Relaxed structures: Si0.125Ge0.875/Si0.875Ge0.125 on Si0.875Ge0.125(001)

Each layer is strained to the substrate's lattice, and an alloy is one quasirandom cell.

Bulk Si0.125Ge0.875, strained in its (001) plane (28 Ge and 4 Si atoms), relaxed in r2SCAN+rVV10:
32
Lattice="7.7202 0 0 0 7.7202 0 0 0 11.4726" pbc="T T T"
Si 0.025 0.006 0.747
Ge 3.833 0.027 0.717
Ge 3.86 3.831 0.694
Ge 0.001 3.856 0.722
Si 1.913 0.01 2.129
Ge 5.808 0.009 2.129
Ge 1.938 3.852 2.152
Ge 5.782 3.851 2.151
Ge 1.931 5.823 3.548
Ge 1.953 1.898 3.578
Ge 5.765 1.925 3.602
Ge 5.789 5.795 3.573
Ge 0.004 1.926 5.011
Si 3.854 1.922 5.007
Ge 0.005 5.794 5.011
Ge 3.855 5.797 5.008
Ge 3.86 0.028 6.431
Ge 3.856 3.832 6.425
Ge 0 0.004 6.459
Ge 0.004 3.856 6.453
Ge 1.938 0.008 7.888
Ge 5.782 0.008 7.888
Ge 1.934 3.852 7.894
Ge 5.785 3.852 7.893
Ge 1.93 5.794 9.323
Ge 5.792 5.797 9.328
Ge 1.953 1.926 9.351
Ge 5.768 1.922 9.357
Ge 0.005 1.899 10.785
Si 3.857 1.924 10.761
Ge 0.004 5.824 10.786
Ge 3.857 5.794 10.762

A superlattice of the two layers (46 Ge and 50 Si atoms), relaxed in r2SCAN:
96
Lattice="7.7202 0 0 0 7.7202 0 0 0 33.5724" pbc="T T T"
Si 0.024 0.009 0.71
Ge 0 3.853 0.681
Ge 3.861 3.89 0.691
Ge 3.835 7.693 0.72
Si 1.905 0.003 2.116
Ge 5.816 0.001 2.118
Ge 1.93 3.86 2.135
Ge 5.791 3.86 2.137
Ge 1.917 5.823 3.546
Ge 1.954 1.9 3.559
Ge 5.764 1.926 3.584
Ge 5.801 5.795 3.573
Ge 0.004 1.927 5
Si 3.854 1.923 4.996
Ge 0.005 5.794 5.024
Ge 3.854 5.798 4.996
Ge 3.859 0.028 6.426
Ge 3.855 3.833 6.421
Ge 0 0.01 6.462
Ge 0.004 3.851 6.456
Ge 1.939 0.01 7.893
Ge 5.78 0.01 7.892
Ge 1.935 3.85 7.898
Ge 5.784 3.85 7.897
Ge 1.93 5.794 9.331
Ge 5.79 5.798 9.336
Ge 1.954 1.927 9.361
Ge 5.767 1.923 9.367
Ge 0.004 1.9 10.798
Si 3.856 1.925 10.775
Ge 0.004 5.823 10.8
Ge 3.857 5.794 10.777
Si 0.025 0.007 12.236
Ge 3.832 0.029 12.207
Ge 3.859 3.83 12.186
Ge 0 3.856 12.216
Si 1.913 0.012 13.623
Ge 5.807 0.011 13.621
Ge 5.78 3.849 13.649
Ge 1.939 3.851 13.65
Ge 1.934 5.825 15.043
Ge 1.951 1.896 15.081
Ge 5.767 1.922 15.105
Ge 5.785 5.798 15.065
Ge 0.004 1.924 16.529
Si 3.854 1.917 16.517
Ge 0.003 5.796 16.504
Ge 3.856 5.802 16.516
Si 3.86 0.025 17.906
Si 3.856 3.834 17.878
Si 0.003 3.869 17.901
Si 7.719 7.71 17.917
Si 1.933 3.862 19.239
Si 5.787 3.86 19.243
Si 1.93 7.716 19.257
Si 5.79 7.719 19.261
Si 1.905 1.937 20.585
Si 5.815 1.933 20.601
Si 1.938 5.782 20.608
Si 5.782 5.785 20.613
Si 0.01 1.935 21.966
Ge 3.851 1.934 21.967
Si 0.004 5.783 21.956
Si 3.856 5.783 21.978
Si 0.006 3.863 23.326
Si 0.029 7.715 23.303
Si 3.831 7.699 23.334
Si 3.856 3.878 23.358
Ge 5.798 0.016 24.68
Si 5.798 3.843 24.682
Si 1.923 3.867 24.703
Si 1.922 7.712 24.703
Si 1.907 1.932 26.045
Si 5.815 1.955 26.064
Si 1.927 5.787 26.073
Ge 5.793 5.761 26.095
Si 0.005 1.936 27.43
Ge 3.857 1.938 27.436
Si 0.029 5.785 27.452
Si 3.831 5.783 27.46
Si 0.005 0 28.782
Si 0.009 3.861 28.798
Si 3.853 3.881 28.839
Si 3.856 7.7 28.814
Si 5.801 7.712 30.143
Si 1.915 3.863 30.176
Si 5.806 3.87 30.167
Si 1.92 7.718 30.152
Si 1.901 1.922 31.501
Si 5.822 1.919 31.494
Si 1.917 5.799 31.524
Si 5.805 5.803 31.528
Si 0.002 1.898 32.88
Ge 3.86 1.923 32.854
Si 0.004 5.823 32.901
Si 3.857 5.8 32.855
